Relaxed surfaces of Hf7N6Tl2 (R-3m)

Miller indices refer to the conventional cell with roughly a = 3.2 Å, c = 71.7 Å. A slab's termination, or an adsorbate's site, needn't be the most stable one. Unless it was free, the lattice is the bulk crystal's, which may come from another functional.

A (0001) slab (Hf7N6Tl2), relaxed in r2SCAN:
15
Lattice="3.1875 0 0 -1.5938 2.7605 0 0 0 36.0863" pbc="T T F"
Tl 0 0 7.461
Hf 1.594 0.92 10.106
N 0 1.84 11.453
Hf 0 0 12.703
N 1.594 0.92 13.982
Hf 0 1.84 15.391
N 1.594 0.92 16.791
Hf 0 0 18.043
N 0 1.84 19.296
Hf 1.594 0.92 20.695
N 0 1.84 22.104
Hf 0 0 23.384
N 1.594 0.92 24.634
Hf 0 1.84 25.981
Tl 0 0 28.625
